Relaxed structures: R-3m NaHoS2(10-14) on Fd-3m Si(100)

1 cell of NaHoS2(10-14) on 2 of Si(100), with [1-210] along [011]; the film is strained by −2.3% and −3.6% in the plane and +1.8% along its normal. The learned potential PET-MAD placed the film on the substrate, for up to three pairs of terminations. DFT then relaxed up to 6 Å on each side of the interface, with the rest of the substrate held and the rest of the film rigid, and the same atoms of each slab alone.

The strained slab of R-3m NaHoS2(10-14) alone (7 Ho, 7 Na and 14 S atoms), relaxed in r2SCAN+rVV10:
28
Lattice="3.8403 0 0 0 7.6806 0 0 0 30.72" pbc="T T F"
S 1.962 5.733 6.627
Na 0.042 3.749 6.772
S 1.962 1.704 6.909
Ho 0.041 7.481 6.973
Ho 1.961 1.797 9.645
Na 1.961 5.6 9.621
S 0.041 7.581 9.602
S 0.041 3.646 9.772
S 1.962 1.765 12.395
Ho 0.041 3.653 12.51
Na 0.041 7.493 12.511
S 1.96 5.543 12.629
S 0.042 3.634 15.243
Na 1.961 1.683 15.359
Ho 1.961 5.522 15.358
S 0.04 7.412 15.477
S 1.962 5.504 18.09
Na 0.041 3.552 18.207
Ho 0.041 7.392 18.206
S 1.96 1.601 18.325
S 0.042 7.387 20.963
Ho 1.961 1.569 21.09
S 0.041 3.476 21.127
Na 1.961 5.443 21.101
S 1.964 1.663 23.837
Ho 0.042 3.583 23.783
Na 0.043 7.305 23.949
S 1.963 5.342 24.129
